Relaxed point defects in Ca2ZnN2 (I4/mmm)

Each is one defect in a periodic cell, named by the atoms that it adds and removes. Nearby atoms may have rearranged, and its site needn't be the most stable one. Unless it was free, the lattice is the bulk crystal's, which may come from another functional.

One N vacancy (Ca24N23Zn12, charge +1), loosely relaxed in r2SCAN:
59
Lattice="7.1425 -7.1425 0 8.9281 1.7856 -6.2517 8.9281 1.7856 6.2517" pbc="T T T"
Zn 8.928 1.786 -6.152
N 12.499 -1.785 -4.427
Ca 14.204 -3.49 -4.231
Ca 10.791 -0.078 -4.232
Ca 8.924 -5.363 -2.025
Ca 12.499 -5.36 -2.038
Ca 5.348 -1.796 -2.016
Ca 8.921 -1.781 -2.037
Ca 12.499 -1.785 -2.014
Ca 16.076 -1.788 -2.034
Ca 19.656 -1.776 -2.013
Ca 12.498 1.791 -2.033
Ca 16.079 1.789 -2.022
Ca 16.071 -5.356 -1.947
N 14.305 -3.59 -1.851
N 10.691 0.024 -1.851
N 7.142 -3.563 -1.83
N 10.717 -3.559 -1.822
N 17.832 -3.591 -1.849
N 21.424 -3.57 -1.836
N 3.577 0.004 -1.83
N 7.162 0.028 -1.846
N 14.277 -0.006 -1.826
N 17.856 -0.008 -1.834
Zn 7.146 -3.592 -0.004
Zn 10.714 -3.555 0
Zn 14.291 -3.576 -0.019
Zn 17.856 -3.576 -0.017
Zn 21.457 -3.578 -0.01
Zn 3.539 0.009 -0.005
Zn 7.14 0.009 -0.014
Zn 10.707 0.008 -0.019
Zn 14.282 -0.012 -0.004
Zn 17.855 0.021 -0.008
N 7.139 -3.625 1.824
N 10.713 -3.567 1.829
N 14.288 -3.573 1.805
N 17.87 -3.558 1.807
N 21.485 -3.57 1.818
N 3.518 -0.004 1.823
N 7.128 -0.012 1.811
N 10.716 -0.002 1.805
N 14.283 -0.002 1.825
N 17.863 0.051 1.82
Ca 9.011 -5.271 2.021
Ca 12.51 -5.349 2.025
Ca 5.368 -1.769 2.035
Ca 8.929 -1.769 2.026
Ca 12.5 -1.785 2.03
Ca 16.066 -1.796 2.029
Ca 19.627 -1.799 2.038
Ca 15.986 1.7 2.024
Ca 12.485 1.785 2.028
Ca 16.071 -5.356 2.057
Ca 14.293 -3.577 4.224
Ca 10.701 0.014 4.223
N 12.495 -1.78 4.429
N 16.069 -5.354 4.485
Zn 12.498 -1.783 6.245

One Zn vacancy (Ca24N24Zn11, charge -2), relaxed in r2SCAN:
59
Lattice="7.1425 -7.1425 0 8.9281 1.7856 -6.2517 8.9281 1.7856 6.2517" pbc="T T T"
N 12.502 -1.789 -4.433
Ca 14.377 -3.663 -4.247
Ca 17.766 -3.661 -4.24
Ca 7.233 0.091 -4.24
Ca 10.62 0.095 -4.247
N 8.929 1.785 -4.147
Ca 5.353 -1.794 -2.052
Ca 12.502 -1.786 -2.066
Ca 19.65 -1.779 -2.052
Ca 12.502 -5.355 -2.044
Ca 8.929 -1.782 -2.045
Ca 16.072 -1.791 -2.045
Ca 12.499 1.783 -2.045
Ca 8.929 1.786 -1.918
N 7.146 -3.559 -1.825
N 10.709 -3.57 -1.826
N 21.417 -3.572 -1.823
N 14.257 -3.541 -1.82
N 17.887 -3.541 -1.817
N 3.582 0.005 -1.824
N 7.11 -0.026 -1.817
N 10.739 -0.024 -1.82
N 14.289 0.005 -1.825
N 17.851 -0.008 -1.823
Zn 3.572 -3.572 -0.002
Zn 7.144 -3.552 -0.002
Zn 10.708 -3.573 -0.002
Zn 21.412 -3.567 -0.001
Zn 14.245 -3.53 -0.003
Zn 17.908 -3.528 -0.002
Zn 3.588 -0.006 -0.001
Zn 7.09 -0.043 -0.002
Zn 10.757 -0.042 -0.004
Zn 14.293 0.002 -0.002
Zn 17.857 -0.02 -0.001
N 7.148 -3.563 1.82
N 10.713 -3.577 1.821
N 21.42 -3.578 1.822
N 14.262 -3.548 1.814
N 17.888 -3.545 1.814
N 3.583 0 1.821
N 7.113 -0.032 1.814
N 10.744 -0.031 1.813
N 14.291 0 1.821
N 17.857 -0.013 1.821
Ca 8.929 1.784 1.915
Ca 12.503 -5.355 2.043
Ca 5.35 -1.792 2.048
Ca 8.929 -1.782 2.042
Ca 16.07 -1.788 2.042
Ca 19.648 -1.78 2.048
Ca 12.496 1.784 2.042
Ca 12.5 -1.785 2.063
N 8.93 1.787 4.144
Ca 14.38 -3.666 4.242
Ca 17.77 -3.664 4.236
Ca 7.235 0.091 4.236
Ca 10.623 0.091 4.241
N 12.498 -1.783 4.43

One Zn vacancy (Ca24N24Zn11, charge -1, atomic moments summing to 0.8 μB), relaxed in r2SCAN:
59
Lattice="7.1425 -7.1425 0 8.9281 1.7856 -6.2517 8.9281 1.7856 6.2517" pbc="T T T"
N 12.499 -1.785 -4.429
Ca 14.332 -3.616 -4.251
Ca 10.662 0.052 -4.251
N 16.067 -5.355 -4.239
Ca 8.883 -5.41 -2.008
Ca 12.503 -5.355 -2.039
Ca 5.359 -1.79 -2.043
Ca 8.929 -1.78 -2.04
Ca 12.502 -1.788 -2.049
Ca 16.069 -1.788 -2.043
Ca 19.647 -1.786 -2.045
Ca 8.931 1.785 -1.986
Ca 12.496 1.786 -2.041
Ca 16.123 1.831 -2.009
N 7.148 -3.566 -1.825
N 10.708 -3.571 -1.829
N 14.274 -3.559 -1.826
N 17.868 -3.555 -1.822
N 21.426 -3.574 -1.822
N 3.579 0.004 -1.825
N 7.129 -0.01 -1.824
N 10.727 -0.011 -1.826
N 14.287 0.005 -1.827
N 17.854 -0.006 -1.823
Zn 3.571 -3.57 0
Zn 7.147 -3.557 -0.002
Zn 10.708 -3.568 -0.005
Zn 14.269 -3.554 -0.004
Zn 21.416 -3.568 0.001
Zn 17.876 -3.547 0
Zn 3.588 -0.005 -0.002
Zn 7.122 -0.021 -0.001
Zn 10.734 -0.02 -0.003
Zn 14.289 -0.003 -0.002
Zn 17.857 -0.016 0
N 7.151 -3.569 1.82
N 10.71 -3.575 1.819
N 14.277 -3.564 1.819
N 17.87 -3.558 1.822
N 21.424 -3.578 1.824
N 3.579 -0.002 1.821
N 7.129 -0.012 1.821
N 10.73 -0.015 1.82
N 14.289 0.001 1.822
N 17.857 -0.009 1.823
Ca 8.881 -5.409 2.008
Ca 12.5 -5.353 2.039
Ca 5.358 -1.789 2.038
Ca 8.929 -1.779 2.04
Ca 12.5 -1.788 2.049
Ca 16.068 -1.788 2.038
Ca 19.645 -1.785 2.036
Ca 8.93 1.784 1.981
Ca 12.496 1.785 2.037
Ca 16.119 1.833 2.007
Ca 14.334 -3.619 4.245
Ca 10.666 0.048 4.245
N 8.929 1.786 4.234
N 12.498 -1.782 4.429

One interstitial N atom (Ca24N25Zn12, charge +1), loosely relaxed in r2SCAN:
61
Lattice="7.1425 -7.1425 0 8.9281 1.7856 -6.2517 8.9281 1.7856 6.2517" pbc="T T T"
Zn 12.507 -1.78 -6.234
N 16.564 -4.879 -4.453
N 8.517 1.397 -4.523
N 12.504 -1.784 -4.407
Ca 14.213 -3.486 -4.198
Ca 10.801 -0.068 -4.198
Ca 16.025 1.735 -2.087
Ca 8.916 -5.366 -1.977
Ca 12.509 -5.37 -2.024
Ca 16.08 -5.347 -2.046
Ca 5.326 -1.814 -1.988
Ca 8.923 -1.781 -2.024
Ca 12.504 -1.783 -2
Ca 16.088 -1.799 -2.014
Ca 19.695 -1.737 -1.963
Ca 12.49 1.801 -2.007
N 14.299 -3.583 -1.854
N 10.698 0.02 -1.854
N 7.131 -3.571 -1.813
N 10.724 -3.56 -1.812
N 21.436 -3.568 -1.836
N 17.898 -3.524 -1.767
N 3.561 -0.003 -1.81
N 7.126 -0.02 -1.818
N 14.272 -0.011 -1.829
N 17.861 0.009 -1.839
Zn 17.513 3.235 -0.186
Zn 7.149 -3.591 0.009
Zn 14.303 -3.581 -0.028
Zn 21.484 -3.596 -0.007
Zn 10.766 -3.532 0.005
Zn 17.876 -3.533 0.044
Zn 3.545 0.02 0.012
Zn 7.13 -0.032 -0.006
Zn 10.703 0.019 -0.027
Zn 14.263 -0.026 -0.007
Zn 17.844 0.052 -0.012
N 7.159 -3.609 1.837
N 14.309 -3.579 1.795
N 21.464 -3.569 1.825
N 10.811 -3.484 1.833
N 14.226 -0.064 1.821
N 3.546 0.014 1.84
N 7.125 -0.03 1.812
N 10.71 0.021 1.795
N 17.865 0.041 1.819
N 17.871 -3.556 1.869
Ca 16.073 -5.352 1.995
Ca 12.55 -5.339 2.024
Ca 5.357 -1.784 2.028
Ca 12.51 -1.772 2.034
Ca 16.075 -1.82 2.044
Ca 8.951 -1.74 2.023
Ca 12.463 1.793 2.044
Ca 9.172 -5.121 2.119
Ca 19.625 -1.8 2.053
Ca 15.874 1.591 2.079
Ca 14.287 -3.565 4.19
Ca 10.722 -0.001 4.192
N 16.08 -5.346 4.348
N 12.505 -1.778 4.453

One interstitial N atom (Ca24N25Zn12, charge +3), loosely relaxed in r2SCAN:
61
Lattice="7.1425 -7.1425 0 8.9281 1.7856 -6.2517 8.9281 1.7856 6.2517" pbc="T T T"
N 16.123 -5.29 -4.48
N 12.346 -1.764 -4.475
Ca 14.247 -3.444 -4.247
Ca 10.761 0.12 -4.225
Ca 7.14 0.504 -4.136
Ca 16.065 -1.848 -2.071
Ca 8.971 -5.412 -1.972
Ca 12.447 -5.304 -1.976
Ca 16.114 -5.305 -1.997
Ca 5.456 -1.803 -1.982
Ca 8.828 -1.776 -1.985
Ca 12.442 -1.774 -2.042
Ca 19.648 -1.795 -2.031
Ca 12.49 1.791 -2.03
N 14.257 -3.55 -1.876
N 10.663 -0.009 -1.866
N 7.145 -3.704 -1.775
N 17.868 -3.554 -1.83
N 21.411 -3.591 -1.832
N 10.652 -3.538 -1.85
N 3.625 -0.035 -1.846
N 14.25 -0.006 -1.815
N 17.884 -0.006 -1.819
N 7.137 0.137 -1.786
Zn 14.245 -3.593 -0.055
Zn 14.59 0.012 -0.072
Zn 17.559 0.014 -0.076
Zn 7.14 -3.633 0.032
Zn 10.669 -3.554 -0.023
Zn 17.902 -3.58 -0.018
Zn 21.374 -3.562 -0.02
Zn 3.603 -0.021 -0.02
Zn 7.14 0.049 0.022
Zn 10.746 -0.027 -0.041
N 10.702 -3.57 1.804
N 14.23 -3.64 1.773
N 17.921 -3.628 1.812
N 7.119 -3.539 1.845
N 21.355 -3.513 1.811
N 3.578 -0.003 1.808
N 7.162 -0.026 1.835
N 10.865 -0.023 1.782
N 14.873 0.021 1.787
N 17.279 -0.007 1.785
Ca 12.468 -5.38 2.012
Ca 8.948 -5.333 2.017
Ca 12.443 -1.906 2.021
Ca 5.357 -1.77 2.011
Ca 8.919 -1.806 2.008
Ca 19.647 -1.825 2.041
Ca 8.962 1.659 2.002
Ca 12.489 1.829 2.044
Ca 16.063 -2.284 2.119
N 16.08 -0.001 2.388
Ca 10.769 -0.015 4.211
Ca 7.146 0.065 4.174
Ca 14.241 -3.626 4.257
N 12.545 -1.779 4.379
N 8.952 1.756 4.371
Zn 16.106 -5.342 6.194
Zn 12.466 -1.76 6.206

One interstitial N atom (Ca24N25Zn12, charge -1), loosely relaxed in r2SCAN:
61
Lattice="7.1425 -7.1425 0 8.9281 1.7856 -6.2517 8.9281 1.7856 6.2517" pbc="T T T"
Zn 12.436 -1.786 -6.201
N 12.482 -1.799 -4.368
N 8.907 1.752 -4.383
Ca 14.246 -3.598 -4.189
Ca 17.814 -3.592 -4.192
Ca 10.674 -0.046 -4.15
Ca 10.696 -3.579 -4.128
N 8.941 -1.805 -3.791
Ca 16.022 -1.791 -2.071
Ca 8.893 -5.357 -1.994
Ca 12.477 -5.372 -2.008
Ca 5.332 -1.791 -2.013
Ca 12.47 -1.778 -1.986
Ca 19.559 -1.743 -1.999
Ca 8.905 1.781 -2.004
Ca 12.475 1.795 -1.995
N 7.074 -3.599 -1.778
N 14.253 -3.577 -1.796
N 17.817 -3.559 -1.796
N 21.376 -3.549 -1.809
N 3.533 -0.012 -1.794
N 7.089 0.018 -1.793
N 14.236 0.009 -1.825
N 10.726 -3.617 -1.733
Ca 8.883 -1.777 -1.678
N 10.715 0.04 -1.75
Zn 17.425 0.121 -0.416
Zn 7.041 -3.649 0.027
Zn 14.273 -3.55 0.03
Zn 21.401 -3.575 0.019
Zn 17.826 -3.523 0.036
Zn 3.521 -0.026 0.032
Zn 14.375 0.009 0.013
Zn 7.042 0.069 0.012
Zn 17.814 3.492 0.03
Zn 10.744 -3.627 0.069
Zn 10.754 0.069 0.055
N 18.129 -0.099 1.175
N 7.081 -3.619 1.831
N 21.419 -3.592 1.847
N 7.074 0.046 1.811
N 10.703 -3.584 1.88
N 17.845 -3.57 1.872
N 14.275 -3.545 1.857
Ca 8.897 -1.786 1.907
N 3.524 -0.014 1.858
N 10.725 0.026 1.863
N 14.3 -0.003 1.856
Ca 12.448 -5.334 2.057
Ca 16.054 -5.337 2.059
Ca 5.312 -1.794 2.051
Ca 12.488 -1.768 2.067
Ca 16.109 -1.755 2.074
Ca 16.093 1.745 2.065
Ca 12.491 1.789 2.067
N 8.849 -1.768 4.081
Ca 7.073 0.041 4.145
Ca 14.243 -3.572 4.248
Ca 10.637 -0.018 4.23
N 16.025 -5.345 4.445
N 12.441 -1.777 4.471

One interstitial N atom (Ca24N25Zn12, charge -3), loosely relaxed in r2SCAN:
61
Lattice="7.1425 -7.1425 0 8.9281 1.7856 -6.2517 8.9281 1.7856 6.2517" pbc="T T T"
N 16.111 -5.318 -4.376
N 12.509 -1.779 -4.435
Ca 14.271 -3.612 -4.216
Ca 10.677 -0.013 -4.22
Ca 7.144 -0.01 -4.107
Ca 12.486 -5.348 -2.054
Ca 8.899 -5.403 -2.026
Ca 5.364 -1.795 -2.041
Ca 8.935 -1.805 -2.044
Ca 12.534 -1.765 -2.025
Ca 16.078 -1.758 -2.037
Ca 19.645 -1.794 -1.977
Ca 8.927 1.772 -2.043
Ca 12.53 1.778 -2.035
N 21.383 -3.538 -1.888
N 14.237 -0.055 -1.885
N 17.906 -0.057 -1.88
N 7.141 -3.586 -1.824
N 10.71 -3.576 -1.818
N 14.291 -3.577 -1.821
N 17.847 -3.591 -1.825
N 3.572 -0.012 -1.82
N 7.137 -0.001 -1.788
N 10.714 -0.008 -1.825
Zn 21.694 -3.852 -0.009
Zn 3.59 -3.555 -0.004
Zn 7.141 -3.589 -0.002
Zn 10.712 -3.574 0.001
Zn 14.293 -3.582 0
Zn 17.846 -3.594 -0.004
Zn 3.577 -0.019 0.001
Zn 7.141 -0.002 -0.001
Zn 10.712 -0.007 -0.004
Zn 14.547 0.264 -0.002
Zn 17.586 0.262 0.002
N 16.069 1.762 -0.001
Zn 17.582 3.291 -0.002
N 7.139 -3.589 1.819
N 10.715 -3.584 1.82
N 14.29 -3.581 1.821
N 17.843 -3.587 1.816
N 3.571 -0.013 1.823
N 7.145 -0.012 1.785
N 10.715 -0.01 1.818
N 21.382 -3.542 1.871
N 14.233 -0.052 1.88
N 17.907 -0.06 1.883
Ca 8.895 -5.399 2.017
Ca 12.489 -5.353 2.037
Ca 5.361 -1.792 2.037
Ca 8.938 -1.809 2.046
Ca 12.532 -1.762 2.018
Ca 16.074 -1.755 2.032
Ca 19.647 -1.796 1.978
Ca 8.928 1.774 2.038
Ca 12.525 1.784 2.036
Ca 7.144 -0.011 4.104
Ca 14.276 -3.613 4.216
Ca 10.679 -0.015 4.213
N 16.113 -5.32 4.371
N 12.511 -1.78 4.427

One interstitial N atom (Ca24N25Zn12, charge +2, atomic moments summing to 0.6 μB), loosely relaxed in r2SCAN:
61
Lattice="7.1425 -7.1425 0 8.9281 1.7856 -6.2517 8.9281 1.7856 6.2517" pbc="T T T"
N 16.111 -5.273 -4.46
N 12.347 -1.766 -4.479
Ca 14.252 -3.459 -4.23
Ca 10.743 0.108 -4.23
Ca 7.137 0.461 -4.154
Ca 16.06 -1.837 -2.07
Ca 8.959 -5.406 -1.977
Ca 12.464 -5.311 -1.98
Ca 16.096 -5.31 -1.997
Ca 5.473 -1.799 -2.018
Ca 8.812 -1.775 -2.014
Ca 12.443 -1.761 -2.048
Ca 19.638 -1.788 -2.028
Ca 12.499 1.786 -2.026
N 14.252 -3.535 -1.857
N 10.664 -0.001 -1.873
N 17.889 -0.006 -1.851
N 7.142 -3.704 -1.762
N 17.866 -3.561 -1.822
N 21.41 -3.582 -1.824
N 10.659 -3.54 -1.847
N 3.62 -0.032 -1.845
N 14.246 0.002 -1.846
N 7.139 0.137 -1.763
Zn 14.596 -0.004 -0.094
Zn 17.549 0.011 -0.098
Zn 7.141 -3.641 0.04
Zn 14.247 -3.588 -0.035
Zn 17.897 -3.594 -0.007
Zn 10.675 -3.549 -0.021
Zn 21.378 -3.549 -0.007
Zn 3.604 -0.025 -0.019
Zn 10.743 -0.023 -0.045
Zn 7.141 0.068 0.039
N 14.854 0.012 1.75
N 17.301 -0.007 1.748
N 14.238 -3.654 1.795
N 10.715 -3.57 1.807
N 17.92 -3.649 1.825
N 21.355 -3.495 1.825
N 3.565 -0.005 1.809
N 10.863 -0.022 1.776
N 7.119 -3.544 1.854
N 7.161 -0.027 1.853
Ca 12.475 -5.384 2.018
Ca 8.944 -5.33 2.02
Ca 12.459 -1.894 2.021
Ca 5.363 -1.767 2.013
Ca 8.915 -1.807 2.011
Ca 19.631 -1.816 2.043
Ca 8.954 1.672 2.018
Ca 12.502 1.82 2.046
Ca 16.068 -2.245 2.093
N 16.081 0 2.382
Ca 10.769 -0.028 4.203
Ca 7.149 0.052 4.182
Ca 14.256 -3.621 4.257
N 12.546 -1.785 4.376
N 8.957 1.747 4.389
Zn 16.102 -5.343 6.213
Zn 12.469 -1.763 6.204

One interstitial N atom (Ca24N25Zn12, charge -2, atomic moments summing to 0.7 μB), loosely relaxed in r2SCAN:
61
Lattice="7.1425 -7.1425 0 8.9281 1.7856 -6.2517 8.9281 1.7856 6.2517" pbc="T T T"
N 16.11 -5.324 -4.375
N 12.498 -1.795 -4.435
Ca 14.293 -3.599 -4.215
Ca 10.692 0.001 -4.213
Ca 7.144 -0.01 -4.079
Ca 8.898 -5.4 -2.02
Ca 12.489 -5.358 -2.032
Ca 5.357 -1.798 -2.037
Ca 8.935 -1.803 -2.03
Ca 12.532 -1.764 -2.021
Ca 16.057 -1.774 -2.038
Ca 19.646 -1.797 -1.99
Ca 8.931 1.778 -2.037
Ca 12.517 1.766 -2.04
N 21.399 -3.551 -1.855
N 14.242 -0.049 -1.881
N 17.887 -0.041 -1.851
N 7.143 -3.577 -1.822
N 10.712 -3.578 -1.823
N 14.283 -3.584 -1.823
N 17.857 -3.577 -1.825
N 3.573 -0.009 -1.822
N 7.138 -0.003 -1.786
N 10.708 -0.009 -1.822
Zn 21.696 -3.848 -0.006
Zn 3.582 -3.567 -0.004
Zn 7.143 -3.584 0
Zn 10.711 -3.574 0.001
Zn 14.288 -3.586 -0.002
Zn 17.855 -3.589 -0.003
Zn 3.575 -0.019 -0.001
Zn 7.14 -0.001 -0.002
Zn 10.71 -0.007 -0.001
Zn 14.524 0.236 -0.002
Zn 17.589 0.26 -0.001
N 16.075 1.77 -0.002
Zn 17.62 3.318 -0.003
N 7.145 -3.581 1.821
N 10.712 -3.58 1.824
N 14.284 -3.588 1.819
N 17.857 -3.58 1.818
N 21.399 -3.553 1.842
N 3.575 -0.012 1.82
N 7.143 -0.011 1.783
N 10.711 -0.012 1.82
N 17.887 -0.043 1.849
N 14.241 -0.049 1.877
Ca 8.896 -5.399 2.013
Ca 12.487 -5.357 2.023
Ca 5.355 -1.798 2.033
Ca 8.933 -1.801 2.025
Ca 12.531 -1.762 2.013
Ca 16.058 -1.775 2.037
Ca 19.641 -1.793 1.991
Ca 8.93 1.779 2.032
Ca 12.517 1.767 2.037
Ca 7.142 -0.009 4.076
Ca 14.295 -3.6 4.211
Ca 10.693 0 4.212
N 16.111 -5.325 4.369
N 12.498 -1.792 4.426

One interstitial N atom (Ca24N25Zn12, charge -4, atomic moments summing to 0.3 μB), relaxed in r2SCAN:
61
Lattice="7.1425 -7.1425 0 8.9281 1.7856 -6.2517 8.9281 1.7856 6.2517" pbc="T T T"
N 16.115 -5.326 -4.359
N 12.511 -1.786 -4.429
Ca 14.28 -3.623 -4.236
Ca 10.676 -0.023 -4.234
Ca 7.142 -0.012 -4.109
Ca 8.888 -5.401 -2.031
Ca 12.485 -5.353 -2.049
Ca 5.355 -1.791 -2.041
Ca 8.94 -1.804 -2.043
Ca 12.531 -1.757 -2.032
Ca 16.076 -1.754 -2.019
Ca 19.642 -1.792 -1.98
Ca 8.926 1.781 -2.043
Ca 12.538 1.785 -2.023
N 21.381 -3.534 -1.903
N 14.237 -0.055 -1.899
N 17.901 -0.058 -1.901
N 7.143 -3.573 -1.824
N 10.712 -3.58 -1.818
N 14.278 -3.575 -1.826
N 17.85 -3.589 -1.83
N 3.566 -0.004 -1.826
N 7.138 -0.002 -1.788
N 10.708 -0.006 -1.824
Zn 21.69 -3.844 -0.005
Zn 3.591 -3.561 -0.004
Zn 7.129 -3.595 -0.001
Zn 10.712 -3.577 0
Zn 14.303 -3.563 -0.002
Zn 17.851 -3.596 -0.003
Zn 3.562 -0.027 -0.002
Zn 7.142 -0.002 -0.001
Zn 10.73 0.015 -0.001
Zn 14.546 0.261 -0.002
Zn 17.587 0.256 -0.001
N 16.068 1.767 -0.002
Zn 17.583 3.288 -0.002
N 7.147 -3.584 1.824
N 10.715 -3.586 1.819
N 14.282 -3.585 1.821
N 17.849 -3.592 1.823
N 3.575 -0.009 1.821
N 7.148 -0.015 1.785
N 10.717 -0.011 1.823
N 21.38 -3.534 1.893
N 14.239 -0.058 1.895
N 17.901 -0.058 1.898
Ca 8.891 -5.406 2.024
Ca 12.49 -5.358 2.038
Ca 5.358 -1.796 2.037
Ca 8.944 -1.809 2.041
Ca 12.534 -1.76 2.025
Ca 16.081 -1.76 2.018
Ca 19.642 -1.793 1.981
Ca 8.929 1.778 2.038
Ca 12.543 1.782 2.017
Ca 7.138 -0.007 4.105
Ca 14.277 -3.619 4.232
Ca 10.671 -0.019 4.234
N 16.113 -5.324 4.355
N 12.511 -1.784 4.422

One interstitial Ca atom (Ca25N24Zn12, charge +1, atomic moments summing to 0.5 μB), loosely relaxed in r2SCAN:
61
Lattice="7.1425 -7.1425 0 8.9281 1.7856 -6.2517 8.9281 1.7856 6.2517" pbc="T T T"
N 16.069 -5.334 -4.422
N 12.513 -1.768 -4.422
Ca 14.28 -3.528 -4.233
Ca 10.716 0.027 -4.214
Ca 7.145 0.214 -3.994
Ca 8.922 -1.777 -2.065
Ca 12.448 -1.823 -2.08
Ca 16.07 -1.839 -2.084
Ca 19.668 -1.828 -2.059
Ca 12.504 1.808 -2.054
Ca 8.929 -5.354 -2.012
Ca 12.475 -5.324 -1.979
Ca 16.115 -5.314 -1.979
Ca 5.345 -1.788 -2.042
N 10.694 -3.561 -1.817
N 14.279 -3.563 -1.829
N 17.871 -3.562 -1.839
N 21.434 -3.553 -1.84
N 7.14 -3.546 -1.822
N 3.573 0.006 -1.825
N 7.14 0.022 -1.795
N 10.705 0.01 -1.835
N 14.375 0.043 -1.716
N 17.749 0.038 -1.707
Zn 21.435 -3.562 -0.004
Zn 7.147 -3.542 -0.002
Zn 10.699 -3.541 0.004
Zn 14.271 -3.514 0
Zn 17.91 -3.517 -0.005
Zn 13.611 -0.165 -0.008
Zn 18.553 -0.209 -0.003
Zn 3.574 -0.014 -0.002
Zn 7.14 0.013 -0.002
Zn 10.799 -0.021 0.001
Zn 21.32 -0.019 -0.005
Ca 16.086 0.544 -0.001
Zn 17.826 3.563 -0.001
N 14.374 0.033 1.704
N 17.749 0.039 1.7
N 10.703 -3.564 1.824
N 14.284 -3.567 1.83
N 17.873 -3.566 1.829
N 21.435 -3.555 1.834
N 7.148 -3.549 1.819
N 3.575 0.006 1.82
N 7.142 0.018 1.791
N 10.708 0.008 1.836
Ca 8.927 -5.352 2.005
Ca 12.475 -5.321 1.973
Ca 16.115 -5.316 1.976
Ca 5.348 -1.787 2.038
Ca 12.503 1.811 2.049
Ca 8.929 -1.774 2.055
Ca 12.469 -1.818 2.072
Ca 16.076 -1.84 2.082
Ca 19.669 -1.829 2.063
Ca 7.143 0.21 3.99
Ca 14.281 -3.531 4.234
Ca 10.706 0.024 4.211
N 16.066 -5.327 4.42
N 12.502 -1.767 4.411

One interstitial Zn atom (Ca24N24Zn13, charge +2), loosely relaxed in r2SCAN:
61
Lattice="7.1425 -7.1425 0 8.9281 1.7856 -6.2517 8.9281 1.7856 6.2517" pbc="T T T"
N 16.097 -5.276 -4.471
N 12.448 -1.763 -4.395
Ca 14.283 -3.474 -4.25
Ca 10.717 0.034 -4.2
Ca 12.5 -5.372 -2.061
Ca 8.928 -5.345 -2.06
Ca 8.961 1.789 -2.055
N 7.136 -3.471 -1.957
Ca 12.593 -1.785 -2.004
Ca 16.084 -1.798 -2.046
Ca 19.611 -1.794 -2.015
N 7.145 -0.094 -1.962
Ca 12.527 1.793 -2.017
Ca 16.051 1.797 -2.048
N 14.309 -3.621 -1.86
N 17.849 -3.575 -1.852
N 21.428 -3.563 -1.851
N 10.788 -3.603 -1.79
Ca 5 -1.798 -1.843
Ca 9.284 -1.778 -1.842
N 3.493 0.031 -1.79
N 10.793 0.031 -1.782
N 14.324 -0.006 -1.733
N 17.81 0.009 -1.735
Zn 7.142 -3.473 -0.099
Zn 7.14 -0.102 -0.103
Zn 7.177 -7.048 -0.044
Zn 14.247 -3.665 -0.043
Zn 10.774 -3.63 0.035
Zn 17.908 -3.634 -0.038
Zn 21.368 -3.507 -0.036
Zn 10.803 0.045 0.043
Zn 21.338 -0.046 0.039
Zn 3.509 0.056 0.035
Zn 14.387 0 0.095
Zn 17.749 -0.001 0.093
N 7.133 -3.532 1.729
N 7.148 -0.046 1.725
N 14.256 -3.658 1.782
N 17.885 -3.65 1.787
N 10.718 -3.57 1.849
N 21.394 -3.494 1.788
Ca 16.059 -2.142 1.841
N 3.565 -0.005 1.849
Ca 16.074 2.145 1.835
N 10.763 -0.027 1.86
Ca 12.49 -5.386 2.012
Ca 8.933 -5.329 2.013
Ca 5.342 -1.77 2.043
Ca 8.936 -1.802 2.04
Ca 12.492 -1.82 2.05
N 14.381 -0.008 1.953
N 17.758 0.004 1.952
Ca 8.922 1.69 1.998
Ca 19.624 -1.784 2.059
Ca 12.511 1.786 2.057
Zn 16.071 0.003 3.119
Ca 14.248 -3.576 4.196
Ca 10.618 -0.003 4.251
N 16.041 -5.304 4.39
N 12.411 -1.814 4.466

N in place of one Ca atom (Ca23N25Zn12, charge +1), loosely relaxed in r2SCAN:
60
Lattice="7.1425 -7.1425 0 8.9281 1.7856 -6.2517 8.9281 1.7856 6.2517" pbc="T T T"
N 12.497 -1.788 -4.427
N 8.95 1.785 -4.351
Ca 14.183 -3.476 -4.131
Ca 10.811 -0.097 -4.132
N 8.898 1.775 -3.155
Ca 12.556 -5.372 -2.016
Ca 8.955 -5.333 -2.035
Ca 5.306 -1.842 -2.006
Ca 12.495 -1.789 -1.963
Ca 16.082 -1.845 -2.014
Ca 8.914 -1.732 -2.015
Ca 19.688 -1.742 -2.013
Ca 12.442 1.797 -2.015
Ca 16.039 1.752 -2.044
N 7.133 -3.607 -1.833
N 10.69 -3.592 -1.846
N 21.459 -3.569 -1.835
N 14.174 -3.465 -1.823
N 18 -3.425 -1.813
N 6.991 -0.147 -1.825
N 10.82 -0.111 -1.826
N 3.54 -0.006 -1.834
N 14.299 0.016 -1.839
N 17.858 0.034 -1.838
Zn 7.144 -3.639 -0.01
Zn 10.705 -3.579 -0.023
Zn 14.304 -3.599 -0.019
Zn 17.863 -3.563 -0.012
Zn 21.486 -3.579 -0.012
Zn 3.52 0.005 -0.012
Zn 7.129 -0.011 -0.023
Zn 10.689 0.021 -0.022
Zn 14.284 -0.006 -0.016
Zn 21.422 -0.002 -0.002
Zn 17.844 0.067 -0.015
Zn 17.834 3.564 -0.001
N 7.141 -3.671 1.816
N 10.731 -3.555 1.805
N 14.309 -3.598 1.809
N 17.854 -3.567 1.818
N 21.517 -3.578 1.814
N 3.479 -0.001 1.813
N 7.13 -0.004 1.807
N 10.687 0.02 1.806
N 14.259 -0.028 1.813
N 17.852 0.091 1.81
Ca 12.512 -5.35 2.031
Ca 5.358 -1.783 2.04
Ca 8.929 -1.773 2.034
Ca 12.491 -1.788 2
Ca 16.063 -1.803 2.03
Ca 19.633 -1.792 2.036
Ca 8.925 1.782 1.96
Ca 12.478 1.779 2.036
Ca 9.044 -5.244 2.123
Ca 15.948 1.665 2.111
Ca 14.27 -3.564 4.199
Ca 10.725 -0.014 4.2
N 12.493 -1.786 4.424
N 8.937 1.779 4.48
